Relaxed point defects in HfNb3C4 (Pm-3m)

Each is one defect in a periodic cell, named by the atoms that it adds and removes. Nearby atoms may have rearranged, and its site needn't be the most stable one. Unless it was free, the lattice is the bulk crystal's, which may come from another functional.

F in place of one C atom (C35FHf9Nb27), relaxed in LDA:
72
Lattice="0 -4.4596 -8.9193 -8.9193 0 4.4596 -4.4596 8.9193 0" pbc="T T T"
C -4.46 -4.455 -6.689
Nb -4.403 -2.236 -6.699
C -2.235 -2.223 -6.696
C -4.457 0.006 -6.69
Nb -2.237 0.055 -6.68
C -6.682 2.228 -6.692
Nb -4.489 2.222 -6.68
Nb -6.706 4.428 -6.676
C -4.436 4.478 -6.688
Nb -6.691 -2.23 -4.667
Nb -2.226 -2.228 -4.458
C -2.227 -0.002 -4.461
Nb -11.137 2.221 -4.511
C -8.919 2.231 -4.454
C -4.456 2.232 -4.459
Nb -6.698 2.252 -4.491
C -6.685 4.466 -4.456
Hf -4.442 4.474 -4.468
Hf -8.904 -4.448 -4.444
C -8.899 -2.228 -4.438
C -4.48 -2.226 -4.437
Hf -8.906 -0.012 -4.446
C -6.686 -0.018 -4.441
Hf -4.47 -0.01 -4.449
Nb -2.214 2.211 -4.425
C -11.148 4.483 -4.434
Hf -8.931 4.477 -4.444
Nb -9.124 -2.233 -2.227
F -6.684 -2.227 -2.228
C -8.895 -0.022 -2.231
C -4.476 -0.015 -2.229
Nb -2.206 0.034 -2.241
Nb -6.689 0.211 -2.234
C -11.154 2.223 -2.233
Nb -8.916 2.231 -2.229
C -6.678 2.242 -2.224
Nb -4.424 2.241 -2.236
C -2.23 2.235 -2.225
Nb -11.143 4.253 -2.224
Nb -6.675 4.409 -2.237
C -8.937 4.487 -2.227
C -4.454 4.458 -2.227
Nb -8.707 6.697 -2.231
C -6.676 6.686 -2.221
Nb -4.509 6.7 -2.217
C -8.891 -2.23 -0.02
Hf -8.901 -0.013 -0.014
C -6.684 -0.02 -0.023
Hf -4.468 -0.007 -0.013
C -2.226 0.002 0.001
C -8.914 2.232 -0.003
C -4.452 2.233 0
Nb -2.236 2.224 -0.031
C -11.146 4.482 -0.016
Hf -8.925 4.476 -0.011
C -6.685 4.463 0.005
Hf -4.456 4.461 0.002
C -8.933 6.691 -0.019
Nb -6.677 6.699 0.032
C -4.46 6.69 0.003
Nb -6.695 2.243 0.054
Nb -11.141 6.694 0.21
C -8.912 -0.001 2.231
Nb -6.686 0.002 2.231
Nb -8.949 2.22 2.211
C -6.681 2.24 2.222
Nb -11.138 4.43 2.241
C -8.916 4.462 2.231
Nb -6.694 4.494 2.222
C -11.151 6.683 2.24
Nb -8.883 6.704 2.252
C -11.147 4.46 4.457
